Relaxed structures: I41/amd Zr9S2(110) on Imma Ca3GeO(100)

1 cell of Zr9S2(110) on 2 of Ca3GeO(100), with [1-1-1] along [01-1]; the film is strained by −2.2% and −3.6% in the plane and +2.4% along its normal. The learned potential PET-MAD placed the film on the substrate, for up to three pairs of terminations. DFT then relaxed up to 6 Å on each side of the interface, with the rest of the substrate held and the rest of the film rigid, and the same atoms of each slab alone.

The interface (84 Ca, 28 Ge, 28 O, 16 S and 72 Zr atoms), relaxed in r2SCAN+rVV10:
228
Lattice="6.6705 9.3867 0 -6.6705 9.3867 0 0 0 50.4" pbc="T T F"
Ca -2.176 4.67 6.8
Ca -2.175 9.417 6.801
Ca 4.496 9.417 6.801
Ca -2.176 14.057 6.8
Ca 0.253 2.347 7.909
Ca 0.253 11.733 7.909
O -0.197 4.665 8.002
Ca -0.02 7.04 8.037
O -0.196 9.413 8.002
O 6.474 9.413 8.002
O -0.197 14.052 8.002
Ca -0.02 16.427 8.037
Ge -3.196 7.04 8.177
Ge 3.474 7.04 8.177
Ge -3.254 11.734 8.219
Ge 3.416 11.734 8.219
Ca 1.809 4.797 9.487
Ca -4.86 9.283 9.486
Ca 1.81 9.283 9.486
Ca 1.809 14.184 9.487
Ca -1.502 4.531 9.88
Ca -1.502 9.546 9.88
Ca 5.168 9.546 9.88
Ca -1.502 13.917 9.88
Ca -3.124 7.04 11.335
Ge 0.052 7.043 11.337
Ca 3.547 7.04 11.335
Ge 0.052 16.429 11.337
Ge 0.036 2.346 11.399
O -3.325 4.689 11.37
O -3.325 9.39 11.37
O 3.345 9.39 11.37
Ca -3.605 11.733 11.374
Ge 0.036 11.733 11.399
Ca 3.066 11.733 11.374
O -3.325 14.075 11.37
Ca -1.668 4.488 13.004
Ca 1.668 4.899 13.004
Ca -5.003 9.181 13.004
Ca 1.668 9.181 13.004
Ca -1.668 9.592 13.004
Ca 5.003 9.592 13.004
Ca -1.668 13.875 13.004
Ca 1.668 14.285 13.004
O 0 0 14.663
Ca 0.286 2.347 14.663
O 0 4.693 14.663
Ge -3.344 7.04 14.663
Ca -0.286 7.04 14.663
Ge 3.326 7.04 14.663
O 0 9.387 14.663
Ge -3.326 11.733 14.663
Ca 0.286 11.733 14.663
Ge 3.344 11.733 14.663
O 0 14.08 14.663
Ca -0.286 16.427 14.663
Ca -1.668 4.488 16.323
Ca 1.668 4.899 16.323
Ca -5.003 9.181 16.323
Ca 1.668 9.181 16.323
Ca -1.668 9.592 16.323
Ca 5.003 9.592 16.323
Ca -1.668 13.875 16.323
Ca 1.668 14.285 16.323
Ge -0.009 2.347 17.983
O -3.335 4.693 17.983
O 3.335 4.693 17.983
Ca -3.049 7.04 17.983
Ge 0.009 7.04 17.983
Ca 3.621 7.04 17.983
O -3.335 9.387 17.983
O 3.335 9.387 17.983
Ca -3.621 11.733 17.983
Ge -0.009 11.733 17.983
Ca 3.049 11.733 17.983
Ge 0.009 16.427 17.983
Ca -1.668 4.488 19.643
Ca 1.668 4.899 19.643
Ca -5.003 9.181 19.643
Ca 1.668 9.181 19.643
Ca -1.668 9.592 19.643
Ca 5.003 9.592 19.643
Ca -1.668 13.875 19.643
Ca 1.668 14.285 19.643
O 0 0 21.303
Ca 0.286 2.347 21.303
O 0 4.693 21.303
Ge -3.344 7.04 21.303
Ca -0.286 7.04 21.303
Ge 3.326 7.04 21.303
O 0 9.387 21.303
Ge -3.326 11.733 21.303
Ca 0.286 11.733 21.303
Ge 3.344 11.733 21.303
O 0 14.08 21.303
Ca -0.286 16.427 21.303
Ca -1.668 4.488 22.962
Ca 1.668 4.899 22.962
Ca -5.003 9.181 22.962
Ca 1.668 9.181 22.962
Ca -1.668 9.592 22.962
Ca 5.003 9.592 22.962
Ca -1.668 13.875 22.962
Ca 1.668 14.285 22.962
Ge 0.02 2.349 24.587
O -3.296 4.643 24.647
O 3.351 4.715 24.577
Ca 3.497 7.064 24.592
O -3.289 9.408 24.596
O 3.325 9.392 24.578
Ca 3.111 11.692 24.575
Ca -3.584 11.782 24.573
Ge 0.042 11.753 24.607
Ge 0.031 16.408 24.557
Ca -3.128 7.014 24.709
Ge 0.016 7.051 24.724
Ca -1.475 13.992 26.045
Ca -1.492 9.638 26.131
Ca -1.512 4.495 26.204
Ca -4.947 9.395 26.242
Ca 5.035 9.488 26.185
Ca 1.743 4.854 26.442
Ca 1.836 13.955 26.486
Ca 1.727 9.339 26.604
Ca 0.287 16.417 27.645
Ge 3.367 7.148 27.656
Ge -3.37 11.867 27.66
O 0 18.701 27.682
Ge -3.339 6.831 27.825
Ge 3.377 11.522 27.83
O -0.103 14.186 28.01
Ca 0.223 2.197 28.071
Ca -0.315 7.062 28.09
O -0.018 4.632 28.183
O -0.344 9.479 28.236
Ca 0.071 11.898 28.313
Ca -2.242 14.238 28.93
Ca -2.666 9.425 28.982
Ca -2.243 4.34 29.379
Ca 5.398 8.87 29.461
Zr 0.999 4.758 30.139
Zr 2.504 7.499 30.228
Zr 0.258 9.515 30.39
Zr 3.022 10.774 30.543
Zr -3.847 11.969 30.62
Zr 0.391 14.874 30.64
Zr -3.59 6.809 30.75
Zr -0.6 1.98 31.594
Zr -0.584 7.083 31.74
Zr -0.689 12.221 31.735
Zr -2.633 14.719 31.877
Zr -2.644 9.535 31.979
Zr -5.588 8.558 32.096
Zr 2.195 13.343 32.241
S 1.687 6.177 32.47
S 1.362 10.892 32.618
Zr -1.769 4.437 32.702
Zr 4.965 8.547 32.716
S -4.761 10.894 32.775
S 1.59 15.659 33.052
Zr 2.177 8.554 33.153
Zr 1.101 3.879 33.284
Zr -0.663 9.508 33.84
Zr -2.647 12.298 33.83
Zr -2.862 7.234 34.007
Zr -0.516 14.542 33.981
Zr 3.601 11.257 34.157
Zr -0.148 1.162 34.425
Zr 3.118 5.88 34.785
Zr 0.209 6.57 34.765
Zr -3.886 9.893 35.108
Zr 0.567 11.904 35.068
Zr 0.663 17.002 35.227
Zr 2.611 14.214 35.255
Zr 4.472 8.582 35.748
Zr -1.195 3.884 35.76
S -1.677 10.922 35.983
Zr 1.652 3.654 36.303
S -1.996 6.231 36.295
Zr 1.661 8.79 36.305
S -1.364 15.605 36.292
S 4.989 10.917 36.587
Zr -1.182 8.588 36.797
Zr -2.176 13.252 36.801
Zr 0.682 14.218 37.35
Zr -4.039 7.62 37.35
Zr -6.148 9.89 37.522
Zr 2.787 11.94 37.523
Zr 0.186 5.906 37.849
Zr 3.126 6.539 37.847
Zr -3.15 10.599 38.278
Zr -0.209 11.233 38.282
Zr -2.799 5.213 38.605
Zr -0.561 16.614 38.603
Zr -0.721 2.928 38.757
Zr 4.034 9.517 38.757
Zr 2.114 3.884 39.325
Zr 1.198 8.567 39.323
S 1.655 15.609 39.53
S -5.329 10.902 39.797
S 1.973 10.932 39.803
Zr -1.637 8.408 39.891
Zr -1.719 13.43 39.89
S 1.656 6.224 40.119
Zr -4.521 8.562 40.355
Zr 1.167 13.268 40.358
Zr 5.977 9.486 40.898
Zr 4.009 12.348 40.9
Zr -0.569 5.266 41.001
Zr 3.878 7.177 41.006
Zr -3.211 11.271 41.444
Zr -0.141 10.553 41.454
Zr -3.476 5.991 41.822
Zr 0.118 15.836 41.818
Zr 0.453 2.572 41.971
Zr 2.859 9.873 41.979
Zr 2.474 4.816 42.224
Zr 0.828 7.636 42.216
Zr -2.233 8.62 42.833
Zr -1.116 13.211 42.827
S 4.992 10.915 43.018
Zr -5.113 8.449 43.232
Zr 1.752 13.397 43.242
S -1.237 6.383 43.476
S -2.126 15.443 43.475
Zr -1.905 3.983 43.645
Zr 5.224 8.456 43.639
S -1.683 10.919 43.619

The strained slab of I41/amd Zr9S2(110) alone (16 S and 72 Zr atoms), relaxed in r2SCAN+rVV10:
88
Lattice="6.6705 9.3867 0 -6.6705 9.3867 0 0 0 26.88" pbc="T T F"
Zr 0.715 4.856 6.823
Zr 2.623 7.582 6.823
Zr 0.443 9.642 7.029
Zr -3.776 12.184 7.028
Zr -3.473 6.474 7.306
Zr 0.143 15.351 7.305
Zr -0.063 1.884 7.535
Zr 3.4 10.553 7.535
Zr -2.608 9.569 8.088
Zr -0.723 12.258 8.089
Zr -0.538 7.154 8.189
Zr -2.794 14.673 8.189
Zr -5.392 8.537 8.571
Zr 2.061 13.287 8.57
Zr -1.728 4.197 8.801
Zr 5.066 8.243 8.801
S 1.669 6.219 9.01
S -4.648 10.926 9.127
S 1.317 10.899 9.127
S 1.671 15.605 9.474
Zr 1.097 3.861 9.664
Zr 2.241 8.577 9.665
Zr -0.686 9.532 10.197
Zr -2.646 12.295 10.198
Zr -2.79 7.267 10.352
Zr -0.54 14.56 10.351
Zr -0.235 1.124 10.584
Zr 3.575 11.315 10.583
Zr 3.127 5.861 11.196
Zr 0.211 6.576 11.197
Zr -3.904 9.909 11.455
Zr 0.574 11.916 11.456
Zr 2.631 14.215 11.609
Zr 0.709 16.997 11.609
Zr -1.176 3.868 12.1
Zr 4.514 8.57 12.098
S -1.664 10.917 12.356
Zr 1.666 3.649 12.676
S -1.982 6.226 12.668
Zr 1.674 8.785 12.678
S -1.351 15.6 12.665
S 5.002 10.912 12.96
Zr -1.168 8.583 13.17
Zr -2.163 13.247 13.174
Zr -4.025 7.615 13.723
Zr 0.696 14.213 13.722
Zr -6.134 9.885 13.895
Zr 2.8 11.935 13.896
Zr 0.199 5.901 14.222
Zr 3.139 6.534 14.22
Zr -3.137 10.594 14.651
Zr -0.196 11.228 14.655
Zr -2.785 5.209 14.978
Zr -0.547 16.609 14.976
Zr -0.707 2.923 15.13
Zr 4.048 9.512 15.13
Zr 2.127 3.879 15.698
Zr 1.211 8.562 15.696
S 1.668 15.604 15.903
S -5.316 10.897 16.17
S 1.987 10.927 16.176
Zr -1.624 8.403 16.264
Zr -1.706 13.425 16.263
S 1.669 6.22 16.491
Zr -4.508 8.558 16.728
Zr 1.18 13.263 16.731
Zr 5.99 9.481 17.271
Zr 4.023 12.343 17.273
Zr -0.556 5.261 17.374
Zr 3.892 7.172 17.379
Zr -0.127 10.548 17.827
Zr -3.197 11.266 17.816
Zr -3.462 5.986 18.194
Zr 0.131 15.831 18.191
Zr 0.466 2.567 18.344
Zr 2.872 9.869 18.352
Zr 2.487 4.812 18.596
Zr 0.842 7.631 18.589
Zr -2.22 8.615 19.206
Zr -1.103 13.206 19.2
S 5.006 10.911 19.391
Zr -5.099 8.444 19.605
Zr 1.766 13.392 19.615
S -1.223 6.378 19.849
S -2.112 15.438 19.848
Zr -1.891 3.979 20.017
Zr 5.237 8.451 20.012
S -1.669 10.914 19.992

The interface (84 Ca, 28 Ge, 28 O, 16 S and 72 Zr atoms), relaxed in r2SCAN+rVV10:
228
Lattice="6.6705 9.3867 0 -6.6705 9.3867 0 0 0 51.2" pbc="T T F"
Ca -2.176 4.67 6.873
Ca -2.175 9.417 6.873
Ca 4.496 9.417 6.873
Ca -2.176 14.057 6.873
Ca 0.253 2.347 7.982
Ca 0.253 11.733 7.982
O -0.197 4.665 8.075
Ca -0.02 7.04 8.11
O -0.196 9.413 8.075
O 6.474 9.413 8.075
O -0.197 14.052 8.075
Ca -0.02 16.427 8.11
Ge -3.196 7.04 8.25
Ge 3.474 7.04 8.25
Ge -3.254 11.734 8.292
Ge 3.416 11.734 8.292
Ca 1.809 4.797 9.56
Ca -4.86 9.283 9.559
Ca 1.81 9.283 9.559
Ca 1.809 14.184 9.56
Ca -1.502 4.531 9.953
Ca -1.502 9.546 9.952
Ca 5.168 9.546 9.952
Ca -1.502 13.917 9.953
O -3.325 4.689 11.443
Ca -3.124 7.04 11.408
Ge 0.052 7.043 11.409
Ca 3.547 7.04 11.408
O -3.325 9.39 11.443
O 3.345 9.39 11.443
Ca -3.605 11.733 11.447
Ca 3.066 11.733 11.447
O -3.325 14.075 11.443
Ge 0.052 16.429 11.409
Ge 0.036 2.346 11.472
Ge 0.036 11.733 11.472
Ca -1.668 4.488 13.076
Ca 1.668 4.899 13.076
Ca -5.003 9.181 13.076
Ca 1.668 9.181 13.076
Ca -1.668 9.592 13.076
Ca 5.003 9.592 13.076
Ca -1.668 13.875 13.076
Ca 1.668 14.285 13.076
O 0 0 14.736
Ca 0.286 2.347 14.736
O 0 4.693 14.736
Ge -3.344 7.04 14.736
Ca -0.286 7.04 14.736
Ge 3.326 7.04 14.736
O 0 9.387 14.736
Ge -3.326 11.733 14.736
Ca 0.286 11.733 14.736
Ge 3.344 11.733 14.736
O 0 14.08 14.736
Ca -0.286 16.427 14.736
Ca -1.668 4.488 16.396
Ca 1.668 4.899 16.396
Ca -5.003 9.181 16.396
Ca 1.668 9.181 16.396
Ca -1.668 9.592 16.396
Ca 5.003 9.592 16.396
Ca -1.668 13.875 16.396
Ca 1.668 14.285 16.396
Ge -0.009 2.347 18.056
O -3.335 4.693 18.056
O 3.335 4.693 18.056
Ca -3.049 7.04 18.056
Ge 0.009 7.04 18.056
Ca 3.621 7.04 18.056
O -3.335 9.387 18.056
O 3.335 9.387 18.056
Ca -3.621 11.733 18.056
Ge -0.009 11.733 18.056
Ca 3.049 11.733 18.056
Ge 0.009 16.427 18.056
Ca -1.668 4.488 19.716
Ca 1.668 4.899 19.716
Ca -5.003 9.181 19.716
Ca 1.668 9.181 19.716
Ca -1.668 9.592 19.716
Ca 5.003 9.592 19.716
Ca -1.668 13.875 19.716
Ca 1.668 14.285 19.716
O 0 0 21.375
Ca 0.286 2.347 21.375
O 0 4.693 21.375
Ge -3.344 7.04 21.375
Ca -0.286 7.04 21.375
Ge 3.326 7.04 21.375
O 0 9.387 21.375
Ge -3.326 11.733 21.375
Ca 0.286 11.733 21.375
Ge 3.344 11.733 21.375
O 0 14.08 21.375
Ca -0.286 16.427 21.375
Ca -1.668 4.488 23.035
Ca 1.668 4.899 23.035
Ca -5.003 9.181 23.035
Ca 1.668 9.181 23.035
Ca -1.668 9.592 23.035
Ca 5.003 9.592 23.035
Ca -1.668 13.875 23.035
Ca 1.668 14.285 23.035
Ge 0.003 2.379 24.637
Ca -3.1 7.05 24.603
O -3.311 4.732 24.657
Ca 3.551 7.029 24.731
Ge 0.01 7.061 24.7
O -3.314 9.342 24.699
O 3.365 9.412 24.728
Ca -3.612 11.699 24.653
Ge 0.027 11.711 24.675
Ca 3.088 11.751 24.718
O -3.325 14.068 24.677
Ge 0.008 16.456 24.671
Ca 5.26 9.614 26.108
Ca -1.491 9.424 26.241
Ca -1.529 4.601 26.287
Ca -1.645 13.784 26.328
Ca 1.701 14.275 26.295
Ca 1.687 4.797 26.453
Ca 1.733 9.239 26.511
Ca -4.887 9.245 26.595
Ge -3.313 11.694 27.651
Ca -0.492 16.314 27.758
Ge 3.307 7.025 27.9
Ge 3.211 12.17 27.924
O 0.121 14.084 27.9
O -0.061 4.728 28
O 6.549 9.323 28.071
Ca 0.212 11.716 28.054
Ge -3.605 7.014 28.232
O -0.108 9.368 28.178
Ca 0.386 2.415 28.423
Ca 0.322 7.03 28.521
Ca 4.303 9.819 28.995
Ca -2.183 9.66 29.293
Ca -1.784 4.802 29.504
Zr 1.386 14.479 29.592
Ca -3.067 13.586 29.844
Zr 0.389 17.94 30.108
Zr 3.849 7.487 30.634
S 0.295 12.132 30.73
Zr 3.019 12.033 30.937
Zr -3.62 7.497 31.034
Zr 0.984 9.467 30.959
Zr -0.798 1.472 31.772
Zr -4.579 10.673 31.802
S -1.356 8.831 31.856
Zr -0.462 14.918 31.878
S -1.602 3.925 32.086
Zr 1.867 6.413 32.094
S 5.552 8.297 32.321
Zr -0.827 6.41 32.413
Zr -1.69 11.271 32.433
Zr 2.872 14.628 32.92
Zr 3.234 9.691 33.148
Zr 1.132 11.946 33.204
Zr 1.118 17.104 33.363
Zr 0.665 3.643 33.468
Zr -3.074 13.808 33.48
Zr -2.704 8.376 34.018
Zr 0.234 8.995 34.004
Zr 4.463 7.213 34.391
Zr 4.311 12.325 34.375
Zr -0.261 0.63 34.573
Zr -0.184 14.256 34.62
Zr 1.578 6.27 35.049
Zr -4.068 11.027 34.959
S 2.157 13.36 35.306
Zr -1.228 6.083 35.524
S 2.441 8.641 35.52
Zr -1.242 11.3 35.487
S -4.832 8.687 35.631
S 2.139 3.948 35.845
Zr -4.007 6.315 36.096
Zr 1.621 11.001 36.103
Zr 4.505 10.047 36.607
Zr -0.255 16.676 36.605
Zr -0.095 2.969 36.783
Zr -2.324 14.369 36.79
Zr 0.254 8.305 37.12
Zr -2.674 9.027 37.117
Zr 3.588 12.995 37.551
Zr 0.663 13.723 37.554
Zr 3.244 7.657 37.884
Zr -5.659 9.678 37.882
Zr 1.17 5.353 38.063
Zr -3.592 11.984 38.069
Zr -1.708 6.313 38.587
Zr -0.718 11.024 38.591
S 5.463 8.667 38.827
S -0.902 3.967 39.072
S -1.52 13.371 39.076
Zr -4.559 6.55 39.179
Zr 2.141 10.787 39.178
S -1.21 8.668 39.398
Zr 4.956 11.005 39.651
Zr -0.703 15.715 39.656
Zr 1.139 2.584 40.115
Zr 3.108 5.365 40.112
Zr 1.044 7.69 40.288
Zr -3.459 9.648 40.29
Zr -3.05 4.33 40.661
Zr 0.625 12.997 40.663
Zr 4.004 8.254 41.098
Zr -6.416 9.072 41.101
Zr -0.043 5.086 41.338
Zr -2.382 12.251 41.341
Zr -2.204 7.278 41.584
Zr -0.215 10.057 41.585
S 2.114 3.968 42.214
Zr 2.824 11.059 42.158
Zr 1.432 15.65 42.164
Zr -0.964 2.215 42.647
S -4.299 8.59 42.655
S 1.88 8.741 42.662
Zr -1.436 15.114 42.656
S 2.127 13.352 42.877
Zr 2.532 6.308 43.098
Zr -4.946 11.015 43.117
Zr -2.172 4.816 43.538
Zr -0.142 7.316 43.539
Zr -2.275 10.001 43.539
Zr -0.243 12.513 43.542
Zr 0.617 4.341 44.372
Zr -3.037 13.001 44.366

The strained slab of I41/amd Zr9S2(110) alone (16 S and 72 Zr atoms), relaxed in r2SCAN+rVV10:
88
Lattice="6.6705 9.3867 0 -6.6705 9.3867 0 0 0 28" pbc="T T F"
Zr 0.242 17.556 6.96
Zr 3.918 8.709 7.059
S 0.537 11.944 7.312
Zr -3.687 7.697 7.807
Zr 1.113 9.482 7.779
Zr 3.144 12.073 7.789
Zr 0.89 14.557 7.922
Zr -0.79 1.543 8.242
Zr -1.624 15.559 8.198
S -1.308 8.793 8.414
S -1.458 3.999 8.632
Zr 2.228 6.648 8.589
Zr -4.69 10.578 8.61
Zr -1.615 11.261 8.904
Zr -0.638 6.435 9.071
S 5.422 8.586 9.167
Zr -3.563 5.327 9.749
Zr 1.147 11.966 9.915
Zr 3.264 9.785 9.987
Zr 0.944 16.936 10.011
Zr 0.667 3.579 10.186
Zr -3.073 13.785 10.246
Zr -2.728 8.406 10.604
Zr 0.218 9.058 10.659
Zr 4.366 12.361 11.04
Zr -0.128 14.341 11.096
Zr -0.214 0.708 11.198
Zr 4.433 7.254 11.199
Zr 1.572 6.311 11.614
Zr -4.028 11.062 11.634
S 2.156 13.387 11.966
Zr -1.215 6.12 12.122
Zr -1.237 11.365 12.079
S -4.837 8.698 12.236
S 2.397 8.668 12.232
S 2.112 3.998 12.505
Zr -4.029 6.346 12.767
Zr 1.608 11.029 12.805
Zr 4.502 10.071 13.259
Zr -0.258 16.699 13.257
Zr -0.098 2.992 13.435
Zr -2.327 14.393 13.441
Zr 0.251 8.329 13.772
Zr -2.677 9.05 13.769
Zr 3.585 13.019 14.202
Zr 0.66 13.746 14.206
Zr 3.241 7.68 14.535
Zr -5.662 9.701 14.533
Zr 1.168 5.376 14.715
Zr -3.595 12.008 14.72
Zr -1.711 6.337 15.239
Zr -0.721 11.047 15.242
S 5.461 8.691 15.479
S -0.905 3.99 15.724
S -1.523 13.394 15.728
Zr -4.562 6.573 15.831
Zr 2.138 10.811 15.83
S -1.212 8.692 16.049
Zr 4.953 11.028 16.303
Zr -0.706 15.738 16.308
Zr 1.136 2.608 16.767
Zr 3.106 5.388 16.763
Zr 1.041 7.713 16.94
Zr -3.462 9.672 16.941
Zr -3.052 4.353 17.313
Zr 0.623 13.02 17.315
Zr 4.001 8.278 17.75
Zr -6.419 9.095 17.753
Zr -0.046 5.11 17.989
Zr -2.385 12.274 17.993
Zr -2.207 7.301 18.235
Zr -0.218 10.08 18.237
Zr 2.821 11.083 18.81
Zr 1.43 15.673 18.816
S 2.112 3.992 18.866
Zr -0.967 2.239 19.299
S -4.301 8.614 19.307
S 1.878 8.764 19.314
Zr -1.439 15.138 19.308
S 2.125 13.375 19.528
Zr 2.53 6.332 19.75
Zr -4.949 11.039 19.769
Zr -2.175 4.839 20.189
Zr -0.145 7.34 20.191
Zr -2.277 10.025 20.19
Zr -0.246 12.537 20.194
Zr 0.614 4.365 21.024
Zr -3.04 13.025 21.018

The interface (84 Ca, 28 Ge, 28 O, 16 S and 72 Zr atoms), relaxed in r2SCAN+rVV10:
228
Lattice="6.6705 9.3867 0 -6.6705 9.3867 0 0 0 50.4" pbc="T T F"
Ca -2.176 4.67 6.695
Ca -2.175 9.417 6.695
Ca 4.496 9.417 6.695
Ca -2.176 14.057 6.695
Ca 0.253 2.347 7.803
Ca 0.253 11.733 7.803
O -0.197 4.665 7.896
Ca -0.02 7.04 7.931
O -0.196 9.413 7.896
O 6.474 9.413 7.896
O -0.197 14.052 7.896
Ca -0.02 16.427 7.931
Ge -3.196 7.04 8.071
Ge 3.474 7.04 8.071
Ge -3.254 11.734 8.114
Ge 3.416 11.734 8.114
Ca 1.809 4.797 9.381
Ca -4.86 9.283 9.38
Ca 1.81 9.283 9.38
Ca 1.809 14.184 9.381
Ca -1.502 4.531 9.774
Ca -1.502 9.546 9.774
Ca 5.168 9.546 9.774
Ca -1.502 13.917 9.774
Ca -3.124 7.04 11.229
Ge 0.052 7.043 11.231
Ca 3.547 7.04 11.229
Ge 0.052 16.429 11.231
Ge 0.036 2.346 11.293
O -3.325 4.689 11.264
O -3.325 9.39 11.264
O 3.345 9.39 11.264
Ca -3.605 11.733 11.268
Ge 0.036 11.733 11.293
Ca 3.066 11.733 11.268
O -3.325 14.075 11.264
Ca -1.668 4.488 12.898
Ca 1.668 4.899 12.898
Ca -5.003 9.181 12.898
Ca 1.668 9.181 12.898
Ca -1.668 9.592 12.898
Ca 5.003 9.592 12.898
Ca -1.668 13.875 12.898
Ca 1.668 14.285 12.898
O 0 0 14.558
Ca 0.286 2.347 14.558
O 0 4.693 14.558
Ge -3.344 7.04 14.558
Ca -0.286 7.04 14.558
Ge 3.326 7.04 14.558
O 0 9.387 14.558
Ge -3.326 11.733 14.558
Ca 0.286 11.733 14.558
Ge 3.344 11.733 14.558
O 0 14.08 14.558
Ca -0.286 16.427 14.558
Ca -1.668 4.488 16.218
Ca 1.668 4.899 16.218
Ca -5.003 9.181 16.218
Ca 1.668 9.181 16.218
Ca -1.668 9.592 16.218
Ca 5.003 9.592 16.218
Ca -1.668 13.875 16.218
Ca 1.668 14.285 16.218
Ge -0.009 2.347 17.877
O -3.335 4.693 17.877
O 3.335 4.693 17.877
Ca -3.049 7.04 17.877
Ge 0.009 7.04 17.877
Ca 3.621 7.04 17.877
O -3.335 9.387 17.877
O 3.335 9.387 17.877
Ca -3.621 11.733 17.877
Ge -0.009 11.733 17.877
Ca 3.049 11.733 17.877
Ge 0.009 16.427 17.877
Ca -1.668 4.488 19.537
Ca 1.668 4.899 19.537
Ca -5.003 9.181 19.537
Ca 1.668 9.181 19.537
Ca -1.668 9.592 19.537
Ca 5.003 9.592 19.537
Ca -1.668 13.875 19.537
Ca 1.668 14.285 19.537
O 0 0 21.197
Ca 0.286 2.347 21.197
O 0 4.693 21.197
Ge -3.344 7.04 21.197
Ca -0.286 7.04 21.197
Ge 3.326 7.04 21.197
O 0 9.387 21.197
Ge -3.326 11.733 21.197
Ca 0.286 11.733 21.197
Ge 3.344 11.733 21.197
O 0 14.08 21.197
Ca -0.286 16.427 21.197
Ca -1.668 4.488 22.857
Ca 1.668 4.899 22.857
Ca -5.003 9.181 22.857
Ca 1.668 9.181 22.857
Ca -1.668 9.592 22.857
Ca 5.003 9.592 22.857
Ca -1.668 13.875 22.857
Ca 1.668 14.285 22.857
Ge 0.012 2.374 24.429
Ge 0.101 11.717 24.388
O -3.317 4.706 24.517
Ca 3.55 7.008 24.541
Ca -3.144 7.072 24.55
Ge 0.058 7.076 24.545
O -3.307 9.405 24.511
O 3.35 9.385 24.506
Ca -3.64 11.725 24.465
Ca 3.138 11.744 24.494
O -3.312 14.049 24.511
Ge 0.041 16.398 24.488
Ca 5.201 9.495 25.92
Ca -1.494 4.671 26.005
Ca -1.435 9.645 26.022
Ca -1.454 13.751 26
Ca 1.815 4.781 26.42
Ca -4.837 9.313 26.431
Ca 1.838 9.369 26.405
Ca 1.835 14.098 26.409
O 6.567 9.345 27.61
Ca 0.084 2.369 27.732
O -0.094 4.779 27.707
Ge 3.497 6.953 27.749
Ge -3.387 11.71 27.708
O -0.068 13.944 27.739
Ca -0.031 16.373 27.677
Ge -3.264 7.102 27.799
O -0.042 9.495 27.793
Ge 3.583 11.748 27.772
Ca 0.064 7.109 27.925
Ca 0.595 11.763 28.399
Ca 4.825 9.376 29.099
Ca -1.828 4.816 29.248
Ca -1.862 9.583 29.172
Ca -1.88 13.857 29.157
Zr -4.425 6.995 30.327
Zr -4.373 11.571 30.347
Zr 2.681 6.994 30.371
S 2.399 13.981 30.587
S 2.178 9.352 30.838
S -3.758 9.234 31.143
Zr 3.12 11.688 31.064
Zr -0.716 2.266 31.224
S 2.554 4.543 31.228
Zr -0.816 16.312 31.205
Zr -1.649 7.787 31.987
Zr 0.182 10.681 32.028
Zr 0.359 5.586 32.228
Zr -2.007 12.776 32.302
Zr 4.288 8.985 32.448
Zr -5.982 9.468 32.461
Zr -2.694 4.945 32.702
Zr 0.912 13.703 32.651
Zr 1.394 8.21 33.208
Zr 1.515 3.146 33.33
Zr 3.528 5.932 33.293
Zr -2.976 10.286 33.331
Zr -1.353 2.231 33.889
Zr -0.371 16.339 34.013
S -0.782 9.249 34.128
Zr -4.205 7.159 34.162
Zr 2.469 11.483 34.234
S -0.537 4.574 34.419
S -1.129 13.943 34.44
S 5.796 9.304 34.741
Zr -1.382 6.926 34.887
Zr -0.281 11.604 34.915
Zr 1.539 5.955 35.444
Zr -3.195 12.554 35.471
Zr 3.621 8.214 35.636
Zr -5.276 10.256 35.596
Zr 1.047 14.323 35.948
Zr -2.695 4.215 35.951
Zr 0.638 8.905 36.381
Zr -2.287 9.632 36.385
Zr 0.295 3.566 36.714
Zr -1.938 14.974 36.712
Zr 4.892 10.649 36.894
Zr 0.129 17.28 36.9
Zr -3.667 6.933 37.422
Zr 2.013 11.61 37.418
S 2.513 4.582 37.628
Zr -0.828 6.701 37.948
S -4.476 9.279 37.94
S 2.826 9.266 37.936
Zr -0.819 11.838 37.949
S 2.509 13.964 38.231
Zr 2.014 6.912 38.445
Zr -3.662 11.635 38.442
Zr 0.149 1.285 38.994
Zr 4.873 7.872 38.995
Zr -1.925 3.568 39.124
Zr 0.275 14.971 39.124
Zr -2.309 8.934 39.456
Zr 0.654 9.601 39.451
Zr 1.046 4.183 39.973
Zr -2.692 14.351 39.976
Zr -5.3 8.21 40.243
Zr 3.65 10.322 40.238
Zr -3.196 5.964 40.382
Zr 1.554 12.576 40.38
Zr -0.29 6.913 40.902
Zr -1.358 11.627 40.9
S 5.845 9.271 41.114
S -1.192 4.588 41.448
S -0.45 13.948 41.45
S -0.825 9.269 41.657
Zr 2.535 7.183 41.761
Zr -4.176 11.356 41.761
Zr -0.435 2.214 42.001
Zr -1.211 16.323 41.992
Zr -3.062 8.328 42.432
Zr 1.419 10.204 42.422
Zr 3.462 12.587 42.492
Zr 1.565 15.335 42.493
Zr 0.864 4.912 43.037
Zr -2.498 13.62 43.042
Zr -6.009 8.995 43.277
Zr 4.349 9.54 43.278
Zr -2.049 5.833 43.549
Zr 0.405 12.692 43.547
Zr 0.039 7.827 43.731
Zr -1.686 10.708 43.733
